Relaxed point defects in La2Mo3O12 (P-421m)

Each is one defect in a periodic cell, named by the atoms that it adds and removes. Nearby atoms may have rearranged, and its site needn't be the most stable one. Unless it was free, the lattice is the bulk crystal's, which may come from another functional.

Tc in place of one Mo atom (La8Mo11O48Tc, charge -1, atomic moments summing to 1.8 μB), relaxed in r2SCAN:
68
Lattice="7.67 7.67 0 -7.67 7.67 0 0 0 10.9782" pbc="T T T"
Mo -0.004 7.665 0.047
Mo -3.839 11.498 0.048
O -0.332 1.397 1.001
O -2.435 3.505 1
O 2.434 11.818 1
O 0.316 13.937 0.997
O 2.437 4.143 1.078
O 0.313 6.269 1.075
O -0.31 9.078 1.064
O -2.424 11.194 1.064
La -1.458 2.379 2.857
La -1.459 10.042 2.891
La 1.464 12.967 2.861
La 1.467 5.305 2.969
O -3.797 5.573 3.226
O 3.91 5.596 3.235
O -1.748 7.62 3.248
O 5.958 7.634 3.242
O -5.926 7.708 3.218
O 1.759 7.745 3.237
O -3.884 9.764 3.25
O 3.801 9.788 3.235
O 0.988 2.813 3.42
O -1.02 4.823 3.418
O 1.003 10.521 3.414
O -0.984 12.508 3.414
Mo -2.242 6.059 3.881
Mo 5.462 6.076 3.882
Mo -5.444 9.261 3.88
Mo 2.243 9.298 3.88
O -1.518 2.319 5.309
O 1.518 5.362 5.284
O -1.502 10.004 5.339
O 1.512 13.023 5.317
O -2.358 6.158 5.624
O 5.363 6.172 5.627
O -5.348 9.139 5.622
O 2.346 9.201 5.626
Mo -1.608 2.229 7.063
Tc 1.591 5.424 7.08
Mo -1.599 9.9 7.091
Mo 1.603 13.111 7.078
O 4.841 8.67 7.549
O -4.839 6.662 7.561
O 2.865 6.699 7.586
O -2.829 8.676 7.559
O -0.05 1.746 7.702
O -2.102 3.782 7.702
O 2.159 3.843 7.737
O -0.047 9.402 7.733
O -2.085 11.452 7.742
O 2.078 11.54 7.704
O 0.035 13.593 7.705
O 0.01 5.972 7.75
La -2.291 6.209 8.097
La 5.211 6.192 8.09
La 2.362 9.046 8.088
La -5.294 9.213 8.095
O -3.5 5.216 9.936
O 6.25 7.347 9.934
O -6.292 8.007 9.933
O 3.514 10.087 9.934
O 4.15 5.226 10.006
O -1.418 7.361 10.02
O 1.394 7.987 10.005
O -4.142 10.084 10.022
Mo 7.654 7.668 10.95
Mo 3.833 11.49 10.952

Tc in place of one Mo atom (La16Mo23O96Tc, charge +1), relaxed in r2SCAN:
136
Lattice="-15.3399 0 0 0 -15.3399 0 -7.67 -7.67 10.9782" pbc="T T T"
Mo -3.782 -11.559 0.022
Mo -15.338 -7.669 0.002
Mo -7.67 -7.669 0
Mo -11.558 -3.776 0.021
Tc 0.001 0 0
O -15.581 -13.971 0.991
O -7.997 -13.943 1.025
O -10.176 -11.919 1
O -2.381 -11.944 1.035
O -12.947 -11.2 1.002
O -15.019 -9.07 1.022
O -7.299 -9.061 1.015
O -15.661 -6.275 1.029
O -8.044 -6.283 1.021
O -2.398 -4.141 1.01
O -12.966 -3.398 1.026
O -5.17 -3.423 0.994
O -15.096 -1.373 0.983
O -7.347 -1.398 1.018
O -5.165 -11.204 1.052
O -10.182 -4.135 1.059
La -9.145 -12.986 2.868
La -13.886 -10.043 2.866
La -6.199 -10.044 2.872
La -16.796 -5.299 2.868
La -9.143 -5.295 2.874
La -6.198 -2.352 2.864
La -16.842 -12.941 2.977
La -13.839 -2.401 2.974
O -17.046 -15.367 3.223
O -13.643 -15.316 3.227
O -11.464 -9.791 3.204
O -9.432 -7.726 3.248
O -5.917 -7.615 3.245
O -3.878 -5.557 3.201
O -11.45 -17.456 3.319
O -3.765 -17.413 3.302
O -9.403 -15.399 3.271
O -5.942 -15.281 3.27
O -11.577 -13.276 3.303
O -3.892 -13.229 3.322
O -3.789 -9.779 3.301
O -17.092 -7.71 3.284
O -13.596 -7.632 3.285
O -11.554 -5.568 3.299
O -14.367 -12.527 3.408
O -6.682 -12.495 3.421
O -16.342 -10.499 3.437
O -8.677 -10.515 3.354
O -14.338 -4.84 3.437
O -6.662 -4.823 3.354
O -16.312 -2.813 3.407
O -8.656 -2.842 3.421
Mo -9.91 -9.3 3.848
Mo -5.433 -6.042 3.846
Mo -9.876 -16.956 3.92
Mo -17.535 -16.919 3.897
Mo -13.148 -13.764 3.899
Mo -5.466 -13.725 3.92
Mo -17.57 -9.27 3.923
Mo -13.113 -6.072 3.922
O -6.153 -17.608 5.309
O -9.185 -13.068 5.312
O -13.828 -9.988 5.307
O -6.217 -9.919 5.333
O -16.849 -5.35 5.309
O -9.13 -5.416 5.334
O -13.766 -17.685 5.376
O -16.911 -12.993 5.378
O -17.59 -16.801 5.644
O -13.091 -13.88 5.646
O -10.013 -9.247 5.602
O -5.329 -6.097 5.601
O -9.939 -16.859 5.668
O -5.405 -13.822 5.668
O -17.656 -9.184 5.671
O -13.026 -6.157 5.67
Mo -13.71 -17.577 7.129
Mo -6.053 -17.543 7.057
Mo -16.967 -13.098 7.133
Mo -9.284 -13.133 7.06
Mo -13.74 -9.897 7.055
Mo -6.093 -9.861 7.08
Mo -9.248 -5.474 7.082
Mo -16.938 -5.439 7.057
O -12.508 -8.669 7.536
O -18.17 -6.666 7.538
O -20.164 -16.323 7.552
O -12.491 -16.345 7.619
O -10.512 -14.351 7.556
O -18.184 -14.33 7.622
O -20.196 -8.639 7.564
O -10.482 -6.696 7.569
O -17.444 -19.221 7.681
O -9.738 -19.244 7.679
O -5.554 -19.116 7.658
O -15.282 -17.093 7.73
O -7.609 -17.066 7.707
O -15.394 -13.578 7.734
O -7.727 -13.607 7.711
O -9.781 -11.56 7.662
O -13.231 -11.454 7.68
O -5.6 -11.43 7.675
O -15.298 -9.414 7.694
O -15.379 -5.92 7.697
O -13.223 -19.13 7.778
O -17.455 -11.544 7.779
O -7.643 -9.369 7.757
O -7.695 -5.965 7.754
La -10.071 -9.171 8.003
La -20.611 -6.168 8.001
La -17.713 -16.811 8.105
La -10.022 -16.812 8.113
La -20.655 -13.864 8.112
La -12.965 -13.868 8.106
La -17.712 -9.122 8.111
La -12.968 -6.214 8.112
O -19.609 -20.632 9.945
O -18.871 -17.848 9.924
O -11.803 -12.83 9.922
O -11.807 -20.61 9.969
O -11.089 -17.839 9.985
O -16.727 -15.709 9.958
O -9.064 -15.66 9.955
O -21.609 -15.011 9.96
O -13.949 -14.966 9.962
O -19.582 -12.834 9.977
O -18.868 -10.061 9.974
O -11.066 -10.046 9.95
O -16.736 -7.985 9.95
O -9.041 -7.909 9.991
O -21.638 -7.426 9.992
O -13.94 -7.344 9.957
Mo -19.231 -19.228 10.956
Mo -11.449 -11.451 10.957
Mo -15.34 -7.668 10.977

Tc in place of one Mo atom (La16Mo23O96Tc, atomic moments summing to 0.9 μB), relaxed in r2SCAN:
136
Lattice="-15.3399 0 0 0 -15.3399 0 -7.67 -7.67 10.9782" pbc="T T T"
Mo -11.519 -11.519 -0.001
Mo -3.822 -11.518 0.001
Mo -7.67 -7.671 0
Mo 0 -7.671 -0.001
Mo -11.518 -3.823 0
Mo -3.823 -3.822 -0.001
Mo -7.67 0.001 0.001
Tc 0 0 -0.001
O -7.999 -13.946 1.029
O -2.424 -11.854 1.022
O -10.125 -11.85 1.025
O -12.913 -11.189 1.025
O -5.216 -11.189 1.027
O -15.013 -9.068 1.023
O -7.339 -9.067 1.024
O -15.669 -6.277 1.026
O -8.003 -6.278 1.027
O -10.126 -4.153 1.03
O -2.431 -4.153 1.028
O -12.918 -3.489 1.019
O -5.22 -3.494 1.022
O -7.343 -1.395 1.025
O -15.646 -13.983 1.069
O -15.028 -1.358 1.064
La -16.803 -12.979 2.888
La -9.137 -12.972 2.883
La -13.875 -10.038 2.881
La -6.199 -10.042 2.877
La -16.805 -5.302 2.883
La -9.141 -5.298 2.879
La -13.876 -2.361 2.885
La -6.203 -2.368 2.88
O -11.457 -17.441 3.274
O -3.785 -17.444 3.276
O -17.072 -15.393 3.281
O -9.407 -15.389 3.273
O -13.61 -15.289 3.283
O -5.935 -15.292 3.272
O -11.556 -13.241 3.275
O -3.884 -13.242 3.273
O -11.455 -9.775 3.269
O -3.783 -9.775 3.271
O -17.074 -7.722 3.272
O -9.407 -7.72 3.271
O -13.608 -7.62 3.272
O -5.936 -7.621 3.27
O -11.558 -5.569 3.27
O -3.886 -5.569 3.267
O -14.343 -12.496 3.431
O -6.672 -12.501 3.42
O -16.334 -10.511 3.419
O -8.664 -10.51 3.415
O -14.345 -4.829 3.419
O -6.674 -4.83 3.415
O -16.335 -2.843 3.431
O -8.666 -2.838 3.421
Mo -17.563 -16.955 3.909
Mo -9.894 -16.952 3.904
Mo -13.117 -13.726 3.909
Mo -5.447 -13.729 3.904
Mo -17.561 -9.285 3.903
Mo -9.893 -9.284 3.9
Mo -13.119 -6.057 3.903
Mo -5.448 -6.058 3.899
O -13.816 -17.654 5.329
O -6.15 -17.653 5.325
O -16.863 -13.026 5.33
O -9.189 -13.025 5.327
O -13.816 -9.983 5.326
O -6.151 -9.988 5.32
O -16.862 -5.356 5.327
O -9.193 -5.349 5.321
O -9.983 -9.194 5.648
O -5.358 -6.147 5.648
O -17.658 -16.862 5.657
O -9.983 -16.86 5.652
O -13.022 -13.819 5.657
O -5.357 -13.821 5.652
O -17.652 -9.193 5.651
O -13.028 -6.148 5.651
Mo -13.726 -17.561 7.077
Mo -6.057 -17.562 7.073
Mo -16.952 -13.117 7.079
Mo -9.281 -13.115 7.075
Mo -13.724 -9.89 7.074
Mo -6.055 -9.892 7.068
Mo -16.954 -5.448 7.076
Mo -9.285 -5.445 7.069
O -20.165 -8.665 7.543
O -10.514 -6.673 7.545
O -20.17 -16.335 7.555
O -12.498 -16.333 7.56
O -18.179 -14.345 7.562
O -10.508 -14.342 7.557
O -12.497 -8.662 7.555
O -18.181 -6.675 7.558
O -17.442 -19.226 7.709
O -9.771 -19.223 7.704
O -13.235 -19.123 7.709
O -5.569 -19.125 7.703
O -15.289 -17.074 7.707
O -7.619 -17.073 7.705
O -15.389 -13.603 7.709
O -7.719 -13.602 7.707
O -17.441 -11.555 7.711
O -9.768 -11.552 7.706
O -13.235 -11.452 7.706
O -5.567 -11.453 7.702
O -15.287 -9.401 7.705
O -7.617 -9.399 7.698
O -15.391 -5.936 7.707
O -7.723 -5.937 7.697
La -17.712 -16.811 8.1
La -10.037 -16.807 8.097
La -20.642 -13.873 8.096
La -12.968 -13.868 8.1
La -17.708 -9.135 8.096
La -10.031 -9.131 8.092
La -20.65 -6.206 8.091
La -12.972 -6.204 8.096
O -11.821 -12.885 9.95
O -9.032 -7.973 9.914
O -21.654 -7.367 9.907
O -19.522 -20.588 9.957
O -11.821 -20.581 9.951
O -18.859 -17.796 9.95
O -11.163 -17.792 9.956
O -16.735 -15.672 9.953
O -9.065 -15.668 9.951
O -21.615 -15.012 9.952
O -13.945 -15.009 9.953
O -19.515 -12.888 9.954
O -18.858 -10.099 9.952
O -11.158 -10.092 9.958
O -16.735 -7.996 9.953
O -13.943 -7.342 9.955

Tc in place of one Mo atom (La8Mo11O48Tc, charge +1), relaxed in HSE06:
68
Lattice="7.67 7.67 0 -7.67 7.67 0 0 0 10.9782" pbc="T T T"
Mo -3.836 3.837 0.044
Mo 0.001 7.671 0.001
Tc 7.666 7.67 0.001
O -0.352 1.334 0.973
O 2.478 4.234 0.978
O 0.373 6.3 1.019
O -0.371 9.041 1.02
O -2.477 11.105 0.975
O 0.358 14.007 0.969
O -2.465 3.416 1.054
O 2.464 11.928 1.057
La 1.481 5.32 2.859
La -1.481 10.023 2.859
La -1.523 2.405 2.975
La 1.522 12.939 2.977
O 3.919 5.594 3.244
O 5.945 7.633 3.231
O -5.946 7.71 3.23
O -3.921 9.749 3.242
O 0.981 2.811 3.342
O -3.765 5.566 3.341
O -1.747 7.611 3.31
O 1.744 7.732 3.309
O 3.764 9.775 3.339
O -0.982 12.533 3.342
O -0.996 4.838 3.438
O 0.995 10.505 3.438
Mo -5.471 9.269 3.849
Mo -2.206 6.061 3.941
Mo 5.47 6.074 3.851
Mo 2.205 9.282 3.94
O 1.535 5.388 5.305
O -1.534 9.955 5.305
O -1.532 2.279 5.389
O 1.527 13.067 5.391
O 5.395 6.142 5.59
O -5.395 9.201 5.588
O -2.283 6.138 5.674
O 2.282 9.205 5.673
Mo 1.611 5.465 7.038
Mo -1.61 9.878 7.038
Mo -1.599 2.202 7.128
Mo 1.597 13.142 7.129
O 2.835 6.675 7.541
O -2.835 8.669 7.54
O 2.105 3.907 7.639
O -4.86 6.688 7.637
O 4.86 8.654 7.637
O -2.105 11.436 7.639
O -0.039 1.727 7.745
O -2.078 3.752 7.736
O 0.061 5.925 7.668
O -0.061 9.417 7.669
O 2.077 11.592 7.736
O 0.038 13.616 7.75
La 5.268 6.149 8.004
La -5.268 9.192 8.002
La -2.352 6.191 8.12
La 2.351 9.153 8.119
O 4.254 5.202 9.921
O -4.259 10.131 9.925
O -3.436 5.195 10.002
O -1.37 7.299 9.96
O 6.325 7.315 10.018
O -6.348 8.025 9.998
O 1.37 8.043 9.959
O 3.434 10.15 10.002
Mo 3.834 3.833 10.934

Tc in place of one Mo atom (La8Mo11O48Tc, atomic moments summing to 0.9 μB), relaxed in HSE06:
68
Lattice="7.67 7.67 0 -7.67 7.67 0 0 0 10.9782" pbc="T T T"
Mo -3.835 3.837 0.007
Mo 0 7.671 0.001
Tc 7.668 7.67 0
O -2.468 3.436 1.02
O 2.472 4.232 1.014
O 0.373 6.3 1.018
O -0.372 9.041 1.02
O -2.471 11.108 1.01
O 2.47 11.907 1.023
O -0.369 1.331 1.06
O 0.374 14.01 1.057
La -1.479 2.354 2.888
La 1.474 5.318 2.882
La -1.475 10.024 2.881
La 1.478 12.989 2.889
O -3.772 5.576 3.308
O 3.897 5.576 3.289
O -1.747 7.606 3.287
O 5.927 7.605 3.3
O -5.929 7.738 3.301
O 1.746 7.737 3.286
O -3.898 9.766 3.285
O 3.771 9.767 3.307
O 1.002 2.84 3.406
O -1.001 4.836 3.402
O 1 10.507 3.402
O -1.003 12.503 3.405
Mo 5.45 6.048 3.908
Mo -2.213 6.051 3.911
Mo -5.451 9.294 3.906
Mo 2.212 9.291 3.91
O -1.552 2.301 5.335
O 1.538 5.393 5.332
O -1.539 9.95 5.332
O 1.546 13.045 5.337
O -2.278 6.133 5.647
O 5.374 6.122 5.643
O -5.371 9.222 5.642
O 2.277 9.209 5.647
Mo -1.624 2.221 7.071
Mo 1.62 5.459 7.068
Mo -1.62 9.885 7.068
Mo 1.621 13.123 7.073
O -4.831 6.667 7.573
O 2.836 6.67 7.577
O -2.837 8.673 7.576
O 4.83 8.675 7.572
O -0.067 1.743 7.675
O -2.094 3.774 7.693
O 2.095 3.9 7.672
O 0.066 5.926 7.691
O -0.066 9.418 7.692
O -2.098 11.443 7.671
O 2.094 11.569 7.691
O 0.065 13.599 7.681
La -2.354 6.198 8.097
La 5.318 6.193 8.091
La -5.319 9.149 8.089
La 2.352 9.146 8.097
O 6.332 7.302 9.924
O -6.345 8.038 9.914
O -3.439 5.201 9.967
O 4.233 5.199 9.955
O -1.371 7.299 9.96
O 1.37 8.044 9.959
O -4.238 10.137 9.959
O 3.436 10.144 9.966
Mo 3.834 3.834 10.972

Tc in place of one Mo atom (La8Mo11O48Tc, charge -1, atomic moments summing to 1.8 μB), loosely relaxed in HSE06:
68
Lattice="7.67 7.67 0 -7.67 7.67 0 0 0 10.9782" pbc="T T T"
Tc -0.001 0.002 0
Mo 3.835 3.835 0.034
Mo -0.001 7.67 0
O -2.47 3.489 0.988
O 2.456 4.199 1.05
O 0.391 6.303 1.017
O -0.391 9.035 1.019
O -2.451 11.142 1.045
O 2.466 11.851 0.99
O -0.43 1.387 1.064
O 0.433 13.958 1.063
La -1.446 2.325 2.818
La 1.445 13.019 2.819
La 1.477 5.302 2.904
La -1.477 10.039 2.902
O -3.764 5.59 3.254
O 3.882 5.566 3.319
O -1.737 7.613 3.284
O 5.911 7.59 3.35
O 1.735 7.728 3.281
O -3.882 9.775 3.308
O 3.763 9.751 3.253
O 1.012 2.851 3.441
O -0.995 4.848 3.376
O -5.913 7.753 3.355
O 0.995 10.495 3.377
O -1.013 12.491 3.44
Mo 5.439 6.033 3.947
Mo -2.217 6.051 3.887
Mo -5.437 9.311 3.945
Mo 2.216 9.289 3.885
O -1.584 2.32 5.299
O 1.57 13.031 5.302
O 1.549 5.378 5.355
O -1.551 9.965 5.355
O -2.296 6.118 5.624
O 2.294 9.22 5.622
O 5.362 6.098 5.679
O -5.35 9.25 5.677
Mo -1.639 2.234 7.031
Mo 1.637 13.108 7.034
Mo 1.617 5.457 7.093
Mo -1.621 9.887 7.092
O -4.82 6.656 7.54
O 4.818 8.687 7.539
O -0.081 1.754 7.617
O 2.825 6.675 7.602
O -2.825 8.666 7.602
O 0.081 13.578 7.634
O -2.1 3.789 7.669
O 2.072 3.909 7.727
O 0.058 5.943 7.694
O -0.06 9.409 7.696
O -2.083 11.433 7.724
O 2.108 11.552 7.661
La -2.366 6.196 8.077
La 2.364 9.145 8.075
La 5.345 6.224 8.162
La -5.347 9.12 8.159
O -3.473 5.219 9.932
O 6.282 7.241 9.917
O -6.291 8.105 9.91
O 3.467 10.125 9.93
O 4.179 5.201 9.989
O -1.369 7.28 9.963
O 1.365 8.061 9.961
O -4.181 10.137 9.99
Mo -3.837 3.836 10.945
